Relaxed structures from a DFT study of one Bi atom on free-standing monolayer 1H-TaS2 with O in place of one S of the upper face

They can include metastable forms and reference structures, such as a clean host or a free molecule. Learned potentials proposed many of the starting structures, and made any amorphous part.

A slab (BiOS31Ta16), relaxed in rev-vdW-DF2:
49
Lattice="13.3021 0 0 -6.6511 11.52 0 0 0 17" pbc="T T F"
S 6.645 11.515 6.221
S 9.971 0.025 6.349
S 11.627 2.88 6.347
S 3.328 0.023 6.351
S 6.632 0.03 6.404
S 1.674 2.889 6.377
S 4.988 2.872 6.399
S 8.3 2.883 6.438
S 6.654 5.748 6.383
S 0.012 5.774 6.369
S 3.33 5.759 6.391
S 9.952 5.763 6.401
S -1.661 8.644 6.396
S 1.66 8.635 6.36
S 4.982 8.617 6.404
S 8.309 8.615 6.377
Ta 6.664 9.659 7.839
Ta 1.627 0.917 7.863
Ta 11.673 0.933 7.855
Ta -0.023 3.848 7.918
Ta -1.655 6.697 7.942
Ta 1.676 6.739 7.947
Ta -3.34 9.645 7.917
Ta 0.044 9.621 7.939
Ta 3.29 9.651 7.919
Ta 8.335 0.922 7.973
Ta 4.965 0.966 7.972
Ta 3.352 3.845 7.958
Ta 6.615 3.85 7.988
Ta 10.012 3.825 7.959
Ta 5.018 6.668 7.954
Ta 8.277 6.699 7.959
O -0.006 0.062 8.968
S 3.247 0.011 9.511
S 6.632 0.009 9.527
S 10.062 0.009 9.509
S 1.631 2.828 9.461
S 11.675 2.814 9.486
S 4.97 2.865 9.55
S 8.318 2.873 9.513
S 0.01 5.753 9.507
S 3.315 5.761 9.525
S 9.968 5.762 9.515
S -4.93 8.659 9.508
S -1.665 8.659 9.474
S 1.665 8.653 9.515
S 4.929 8.665 9.486
S 6.653 5.753 9.559
Bi 6.629 10.24 10.779

A slab (BiOS31Ta16), relaxed in rev-vdW-DF2:
49
Lattice="13.3021 0 0 -6.6511 11.52 0 0 0 17" pbc="T T F"
S 13.294 0.002 6.013
S 3.328 0.035 6.215
S 6.655 0.018 6.216
S 1.685 2.876 6.207
S 11.619 2.866 6.212
S 0.002 5.769 6.22
S 3.34 5.763 6.214
S 9.964 5.752 6.22
S -1.656 8.646 6.212
S 8.287 8.636 6.213
S 9.977 0.002 6.306
S 4.978 2.888 6.256
S 8.319 2.876 6.253
S 6.643 5.767 6.264
S 1.67 8.647 6.296
S 4.984 8.648 6.301
Ta 1.572 0.918 7.731
Ta 11.78 0.923 7.745
Ta -3.331 9.623 7.749
Ta 6.687 9.74 7.74
Ta 4.998 0.953 7.806
Ta 8.258 0.953 7.818
Ta 0.013 3.816 7.751
Ta 6.653 3.818 7.816
Ta 9.991 3.843 7.801
Ta 3.303 3.856 7.805
Ta -1.676 6.722 7.774
Ta 1.703 6.66 7.79
Ta 4.954 6.683 7.817
Ta 8.333 6.73 7.8
Ta 3.327 9.602 7.847
Ta -0.032 9.663 7.787
O 0.021 0.017 8.779
S 3.257 0.02 9.319
S -1.623 2.839 9.331
S 1.638 2.822 9.329
S -0.013 5.734 9.326
S -5.006 8.704 9.325
S -1.693 8.652 9.33
S 6.623 0.005 9.405
S 10.037 0.135 9.368
S 4.958 2.876 9.366
S 8.323 2.888 9.375
S 3.315 5.736 9.408
S -3.319 5.764 9.37
S 6.658 5.763 9.363
S 1.534 8.567 9.366
S 5.135 8.628 9.364
Bi 3.308 9.59 10.988

A slab (BiOS31Ta16), relaxed in rev-vdW-DF2:
49
Lattice="13.3021 0 0 -6.6511 11.52 0 0 0 17" pbc="T T F"
S 13.269 0.018 6.013
S 6.605 0.035 6.217
S 9.928 0.051 6.227
S 1.649 2.88 6.2
S 8.276 2.904 6.244
S 11.568 2.897 6.22
S -0.045 5.785 6.225
S 3.311 5.765 6.22
S 9.921 5.782 6.218
S 1.615 8.667 6.219
S 4.982 8.654 6.2
S 3.288 0.019 6.304
S 4.947 2.901 6.257
S 6.613 5.784 6.264
S -1.716 8.672 6.288
S 8.28 8.664 6.297
Ta 1.488 0.943 7.738
Ta 11.701 0.931 7.745
Ta -0.026 3.814 7.747
Ta 3.328 9.626 7.748
Ta 6.585 9.756 7.736
Ta 5.008 0.982 7.818
Ta 8.261 0.983 7.807
Ta 6.627 3.845 7.818
Ta 3.262 3.858 7.802
Ta 9.935 3.87 7.807
Ta -1.733 6.69 7.787
Ta 1.656 6.73 7.773
Ta 8.307 6.702 7.819
Ta 4.934 6.768 7.802
Ta -3.366 9.62 7.847
Ta -0.006 9.674 7.786
O 13.244 0.029 8.78
S 9.994 0.036 9.317
S 11.614 2.848 9.322
S 1.582 2.852 9.34
S -0.029 5.749 9.316
S 1.654 8.671 9.322
S 4.973 8.726 9.339
S 6.638 0.025 9.404
S 3.227 0.154 9.364
S 4.94 2.913 9.374
S 8.295 2.892 9.38
S 3.289 5.778 9.371
S 6.598 5.783 9.367
S 9.947 5.757 9.403
S -1.571 8.587 9.364
S 8.127 8.647 9.369
Bi -3.345 9.615 10.987

A slab (BiOS31Ta16), relaxed in rev-vdW-DF2:
49
Lattice="13.3021 0 0 -6.6511 11.52 0 0 0 17" pbc="T T F"
Bi 11.527 1.02 6.048
S -6.48 11.422 7.459
S 1.711 2.887 7.743
S -1.68 3.017 7.73
S 5.008 8.596 7.743
S 3.2 11.468 7.735
S 3.349 0.032 7.777
S 6.626 0.015 7.771
S 4.974 2.894 7.813
S 8.279 2.902 7.787
S 0.014 5.785 7.769
S 3.334 5.754 7.759
S 6.633 5.766 7.818
S 9.951 5.773 7.771
S -1.66 8.64 7.78
S 1.649 8.618 7.766
S 8.297 8.605 7.773
Ta 11.725 0.913 9.177
Ta 1.574 0.943 9.268
Ta 8.27 0.992 9.349
Ta 0.048 3.832 9.304
Ta 9.933 3.86 9.347
Ta -1.674 6.689 9.332
Ta 1.71 6.698 9.342
Ta -3.351 9.612 9.315
Ta 0.025 9.625 9.332
Ta 3.355 9.556 9.306
Ta 6.623 9.684 9.268
Ta 5.015 0.975 9.368
Ta 6.644 3.84 9.385
Ta 3.315 3.879 9.36
Ta 4.946 6.712 9.361
Ta 8.319 6.697 9.369
O 13.276 0.015 10.201
S 10.07 0.021 10.783
S 11.668 2.788 10.786
S 3.25 0.021 10.867
S 1.634 2.814 10.88
S 4.954 2.882 10.931
S 8.33 2.873 10.927
S 0 5.747 10.883
S -3.318 5.761 10.929
S 6.634 5.789 10.927
S -1.672 8.648 10.872
S 1.673 8.648 10.888
S 5.033 8.699 10.881
S 8.257 8.698 10.87
S 0.001 11.511 10.929
S 3.31 5.767 10.952

A slab (BiOS31Ta16), relaxed in rev-vdW-DF2:
49
Lattice="13.3021 0 0 -6.6511 11.52 0 0 0 17" pbc="T T F"
S 5.006 7.763 6.133
S 5.782 11.438 6.581
S -4.391 8.362 6.977
S 6.87 5.652 7.177
S 3.191 5.619 7.255
S -3.096 5.676 7.335
S 3.447 0.068 7.377
S 1.668 2.774 7.405
S -1.603 2.939 7.353
S 5.042 2.852 7.406
S 8.372 2.851 7.438
S 0.117 5.758 7.368
S -1.382 8.633 7.395
S 6.717 0.025 7.498
Ta 4.534 9.532 7.451
S 1.983 8.711 7.706
S 3.085 11.498 7.679
Bi 7.282 9.812 8.196
Ta 5.018 6.602 8.44
Ta 11.564 1.088 8.85
Ta 8.506 6.668 8.78
Ta -3.092 9.601 8.848
Ta 3.378 3.806 8.927
Ta 6.714 3.858 8.931
Ta 1.836 0.991 9.043
Ta 5.089 0.975 9.019
Ta 0.074 3.87 8.956
Ta 10.023 3.867 8.971
Ta 1.685 6.649 9.016
Ta -1.5 6.688 8.961
Ta 0.037 9.653 9.092
Ta 8.205 1.097 9.177
O -0.006 0.542 9.509
S 4.871 8.662 9.788
Ta 2.893 9.919 9.762
S 6.638 5.953 10.243
S -4.866 8.56 10.292
S 3.512 5.817 10.364
S -1.569 2.932 10.497
S 5.031 2.964 10.518
S -3.25 5.795 10.473
S -1.645 8.623 10.539
S 1.735 2.888 10.561
S 8.32 3.074 10.613
S 0.075 5.707 10.58
S -3.286 11.483 10.555
S 6.636 0.034 10.717
S 10.099 0.388 10.843
S 1.491 8.442 10.867

A slab (BiOS31Ta16), relaxed in rev-vdW-DF2:
49
Lattice="13.3021 0 0 -6.6511 11.52 0 0 0 17" pbc="T T F"
Bi 7.084 8.867 5.644
S 4.866 7.495 6.289
S 5.873 10.956 6.432
S -4.387 8.384 7.33
Ta 4.366 9.459 7.483
S 3.143 5.607 7.598
S 6.911 5.621 7.558
S 5.014 2.834 7.779
S -3.14 5.634 7.782
S 0.041 5.738 7.807
S -1.441 8.715 7.795
S 3.281 0.047 7.87
S 6.739 0.041 7.9
S 1.663 2.797 7.868
S 8.396 2.852 7.894
S 1.955 8.776 7.946
S -1.568 2.803 7.951
S 9.99 0.103 8.114
Ta 5.029 6.515 8.788
Ta 8.479 6.758 9.184
Ta 6.653 3.836 9.326
Ta 3.386 3.874 9.337
Ta 1.705 6.718 9.321
Ta -1.575 6.789 9.341
Ta -3.218 9.567 9.313
Ta 5.079 1.027 9.431
Ta 0.086 3.879 9.446
Ta 1.777 1.048 9.533
Ta 10.025 3.847 9.456
Ta 0.109 9.672 9.465
Ta 8.263 1.045 9.584
S 5.254 8.843 9.589
O 0.041 0.26 9.703
Ta 11.635 1.11 9.658
Ta 3.084 9.888 9.968
S 8.227 8.784 10.519
S 6.645 5.965 10.622
S 3.526 5.914 10.719
S 5.015 2.969 10.945
S 0.067 5.828 10.935
S -3.309 5.87 10.883
S -1.628 8.694 10.936
S 1.77 2.943 11.022
S 8.282 3.058 11.019
S -3.281 11.503 10.976
S 6.621 0.024 11.08
S -1.575 3.006 11.105
S 1.642 8.503 11.165
S 10.026 0.269 11.356

A slab (BiOS31Ta16), relaxed in rev-vdW-DF2:
49
Lattice="13.3021 0 0 -6.6511 11.52 0 0 0 17" pbc="T T F"
Bi 6.643 9.469 6.049
S -0.002 0.191 7.459
S 3.358 0.04 7.743
S -4.88 8.557 7.733
S 4.882 8.559 7.742
S 6.641 0.016 7.764
S 9.94 0.044 7.755
S 1.698 2.886 7.78
S 4.988 2.874 7.805
S 8.304 2.877 7.823
S 11.6 2.882 7.783
S 3.323 5.735 7.77
S 6.651 5.727 7.788
S 9.972 5.735 7.773
S 0.002 5.768 7.786
S -1.637 8.642 7.777
S 1.635 8.64 7.773
Ta 6.653 9.704 9.182
Ta 1.613 0.886 9.267
Ta 11.698 0.881 9.276
Ta 0.002 3.81 9.322
Ta -1.694 6.718 9.337
Ta 1.702 6.721 9.338
Ta -3.314 9.643 9.307
Ta 3.305 9.646 9.312
Ta 0.011 9.654 9.347
Ta 8.271 0.943 9.365
Ta 5.011 0.956 9.359
Ta 6.635 3.835 9.387
Ta 3.35 3.857 9.371
Ta 9.968 3.858 9.375
Ta 4.991 6.659 9.352
Ta 8.314 6.672 9.351
O 6.65 11.5 10.209
S 5.05 8.713 10.786
S 8.242 8.717 10.792
S 3.252 0.014 10.88
S 10.038 0.021 10.879
S 1.639 2.805 10.87
S 11.658 2.805 10.875
S 4.966 2.861 10.941
S 8.321 2.869 10.929
S -3.326 5.773 10.936
S 0 5.756 10.878
S 3.315 5.768 10.939
S 6.651 5.785 10.933
S 1.67 8.647 10.892
S -1.679 8.651 10.883
S -0.016 11.511 10.951

A slab (BiOS31Ta16), relaxed in rev-vdW-DF2:
49
Lattice="13.3021 0 0 -6.6511 11.52 0 0 0 17" pbc="T T F"
Bi 3.352 9.621 6.102
S 0.025 0.018 7.492
S 3.327 0.031 7.728
S 6.621 0.026 7.702
S 9.973 0.158 7.713
S 1.686 2.873 7.715
S 11.631 2.888 7.724
S -0.013 5.745 7.735
S 3.334 5.722 7.696
S 9.963 5.751 7.739
S -1.681 8.645 7.73
S 1.536 8.569 7.692
S 5.127 8.56 7.71
S 8.315 8.635 7.726
S 4.975 2.882 7.765
S 8.302 2.894 7.772
S 6.656 5.742 7.784
Ta 1.58 0.924 9.236
Ta 11.793 0.921 9.236
Ta 3.332 9.601 9.205
Ta 6.69 9.748 9.233
Ta 8.233 0.949 9.316
Ta 4.992 0.954 9.312
Ta 0.02 3.807 9.283
Ta 9.99 3.843 9.322
Ta 3.302 3.854 9.309
Ta -1.676 6.723 9.296
Ta 1.704 6.663 9.28
Ta 4.939 6.67 9.312
Ta 8.337 6.729 9.324
Ta -3.334 9.623 9.286
Ta -0.029 9.661 9.286
Ta 6.638 3.809 9.351
O 0.003 0.004 10.269
S 10.04 0.001 10.749
S 3.256 0.018 10.835
S 1.642 2.822 10.846
S 11.66 2.816 10.842
S 0 5.752 10.835
S -1.67 8.649 10.846
S 1.678 8.652 10.77
S 5.013 8.703 10.756
S 8.261 8.698 10.84
S 4.951 2.874 10.885
S 8.332 2.867 10.888
S -3.322 5.758 10.889
S 3.308 5.767 10.897
S 6.641 5.782 10.875
S -0.011 11.506 10.898

A slab (BiOS31Ta16), relaxed in rev-vdW-DF2:
49
Lattice="13.3021 0 0 -6.6511 11.52 0 0 0 17" pbc="T T F"
S 7.971 8.444 6.138
S -1.343 8.599 6.194
S 9.966 5.748 6.369
S 9.871 0.059 6.488
S -1.663 3.025 6.479
S 6.449 5.629 6.476
S 0.015 5.826 6.542
S 1.688 8.746 6.516
S 4.857 8.653 6.524
S 8.191 2.873 6.556
S 3.244 5.781 6.634
S 6.495 0.139 6.738
S 6.502 11.424 6.684
S 1.63 3.053 6.802
S 4.782 2.762 6.878
Ta -3.354 9.008 7.245
S -3.281 11.369 7.255
Ta 8.208 6.532 7.89
Ta 11.437 1.183 7.951
Ta -1.723 6.74 7.999
Ta 9.889 3.907 8.056
Ta 4.945 6.769 8.101
Ta 1.619 6.907 8.137
Ta 6.64 9.465 8.056
Ta 0.067 9.664 8.086
Ta 3.304 9.678 8.111
Ta 8.314 1.036 8.168
Ta 6.605 3.825 8.176
Ta -0.12 4.098 8.239
Ta 3.259 4.051 8.359
Ta 5.072 1.024 8.661
Bi 1.036 1.437 8.744
S -4.823 8.397 9.336
S -1.877 8.884 9.346
Ta -4.077 10.689 9.44
S 6.633 5.814 9.633
S 9.925 5.8 9.568
O -6.057 10.7 9.586
S 10.104 0.081 9.669
S 8.311 2.95 9.705
S 11.5 2.994 9.676
S -0.123 6.05 9.704
S 4.998 8.714 9.664
S 1.655 8.774 9.717
S 3.297 6.023 9.765
S 4.955 3.094 9.94
S 0.184 11.49 9.859
S 1.572 3.544 10.104
S 3.861 0.387 10.862

A slab (BiOS31Ta16), relaxed in rev-vdW-DF2:
49
Lattice="13.3021 0 0 -6.6511 11.52 0 0 0 17" pbc="T T F"
S 6.642 11.503 6.219
S 1.683 2.852 6.353
S 4.976 2.869 6.421
S 8.301 2.868 6.384
S 11.62 2.871 6.391
S 0.002 5.744 6.384
S 3.345 5.725 6.386
S 6.638 5.742 6.426
S 9.973 5.723 6.385
S -1.641 8.608 6.366
S 1.658 8.614 6.378
S 5.005 8.603 6.352
S 8.308 8.606 6.369
S -3.317 11.509 6.375
S 0.01 11.507 6.384
S 3.305 11.508 6.397
Ta 11.693 0.912 7.844
Ta 1.61 0.926 7.862
Ta 0.048 3.803 7.922
Ta -1.674 6.688 7.944
Ta 1.699 6.683 7.941
Ta 3.36 9.535 7.921
Ta -3.299 9.558 7.918
Ta 0.01 9.592 7.944
Ta 6.64 9.629 7.859
Ta 5.018 0.938 7.957
Ta 8.297 0.986 7.954
Ta 3.301 3.826 7.971
Ta 6.662 3.806 7.988
Ta 9.933 3.805 7.955
Ta 4.964 6.718 7.971
Ta 8.334 6.682 7.958
O -6.593 11.464 8.968
S 1.634 2.786 9.512
S -1.614 2.901 9.503
S 4.963 2.858 9.528
S 0.013 5.734 9.492
S 3.327 5.736 9.544
S 9.981 5.736 9.529
S 6.64 5.759 9.523
S -1.659 8.619 9.507
S 1.673 8.611 9.497
S 5.038 8.681 9.511
S 8.277 8.675 9.464
S 3.315 11.435 9.496
S -3.39 11.501 9.46
S 0.003 11.494 9.529
S 8.311 2.861 9.555
Bi 12.18 0.621 10.781

A slab (BiOS31Ta16), relaxed in rev-vdW-DF2:
49
Lattice="13.3021 0 0 -6.6511 11.52 0 0 0 17" pbc="T T F"
S 4.956 11.462 5.29
Ta 5.005 11.218 7.439
S -6.035 11.391 8.029
Bi 11.673 2.629 8.09
S 2.789 11.434 8.138
S 1.844 2.919 8.434
S 0.026 5.887 8.42
S 5.042 8.93 8.431
S 3.49 0.105 8.518
S 6.57 0.099 8.528
S 8.22 2.925 8.493
S 5.031 2.962 8.524
S -3.283 5.862 8.451
S 3.381 5.866 8.453
S 6.684 5.887 8.505
S -4.89 8.661 8.533
S -1.624 8.718 8.536
S 1.621 8.662 8.491
Ta 0.292 4.003 9.918
Ta 1.755 0.972 10.033
Ta 9.776 3.976 9.982
Ta 1.736 6.766 10.049
Ta 3.213 9.78 10.01
Ta 8.288 0.956 10.086
Ta 3.441 4.001 10.079
Ta 6.584 3.972 10.109
Ta -1.635 6.777 10.053
Ta 4.995 6.755 10.063
Ta 8.341 6.766 10.088
Ta -3.271 9.723 10.083
Ta 0.052 9.724 10.085
Ta 6.84 9.851 10.061
Ta 5.035 1.059 10.153
S -1.592 2.783 10.753
O 0.241 0.051 10.872
S 10.096 0.14 11.433
S 5.067 8.824 11.456
S 1.714 2.919 11.581
S 8.332 2.95 11.623
S -3.265 5.82 11.627
S 0.039 5.813 11.591
S -4.962 8.727 11.629
S -1.62 8.685 11.618
S 1.717 8.695 11.606
S 3.342 0.097 11.678
S 6.675 0.084 11.699
S 5.01 2.997 11.71
S 3.369 5.889 11.666
S 6.665 5.913 11.663
